Tetragonal Na2PbF2I4 from first principles

Na2PbF2I4 was modelled from Cs2PbF2Cl4 (I4/mmm; itself a constructed crystal) by replacing Cl by I, then replacing Cs by Na.

How was it computed?
VASP relaxed the cell in HSE06, with PBE PAW potentials (F, Na_pv, I_GW, Pb_d), a 520 eV cutoff, Gaussian smearing of 0.02 eV, 25% exact exchange screened at 0.2 1/Å, and energies, forces and stresses corrected to twice the k-points along each axis by r2SCAN's change. A copy was also relaxed with r2SCAN (VASP) and the machine-learned potential SevenNet-l3i5.

Computing times, on virtual CPUs of a shared Intel Xeon server
Method | k-points | One run
HSE06 (VASP) | 2×2×2 | 4.3 min on 4 CPUs
r2SCAN (VASP) | 5×5×5 | 4.4 min on 4 CPUs
SCAN+rVV10 (VASP) | 5×5×5 | 8 min on 2 CPUs
r2SCANh (VASP) | 3×3×3 | 2.7 min on 12 CPUs
SevenNet-l3i5 | n/a | under 1 s on 1 CPU
One run is the wall time to compute the 9-atom cell from scratch, at fixed geometry with those k-points, plus any analysis of its bands, orbitals and charges, which differs between methods. Semilocal runs correct the energies, forces and stresses of HSE06 (VASP) for a coarse k-mesh, and a single run's time leaves them out.

The cell's proportions changed by 25% as it relaxed. A machine-learned potential finds that this structure, once disturbed, distorts and gains at least 234 meV per atom. Spin-orbit coupling is left out of the properties listed below, though the crystal holds I and Pb. The formation energy's elemental references include the I2 molecule. The HSE06 k-mesh is coarse, which can put its gap about 0.05 eV off.

Where are the atoms?
The crystal is tetragonal, I4/mmm (No. 139), with a = 8.118 Å, c = 8.817 Å. Its sites are F 4e (0, 0, 0.237); I 8h (0.253, 0.253, 0); Na 4d (0, 1/2, 1/4); Pb 2a (0, 0, 0).

What does the calculation predict?
Property | HSE06 | r2SCAN | SevenNet-l3i5
Band gap (eV) | 1.09 | 0.36 | n/a
Formation energy (eV/atom) | −1.190 | −1.324 | −1.193
Volume per atom (Å³) | 32.28 | 31.46 | 31.99
Harmonic-mean electron mass (m_e) | 0.345 | 0.289 | n/a
Harmonic-mean hole mass (m_e) | 0.80 | 0.78 | n/a

In HSE06 the gap is direct; the valence edge is mainly I p; the conduction edge is mainly I p and Pb s. PBEsol in the program GPAW disagrees on the band gap, giving 0.00 eV.

What is known of its stability?
At 0 K, SevenNet-l3i5 finds it unstable, with imaginary vibration at the zone centre (down to 67i cm⁻¹).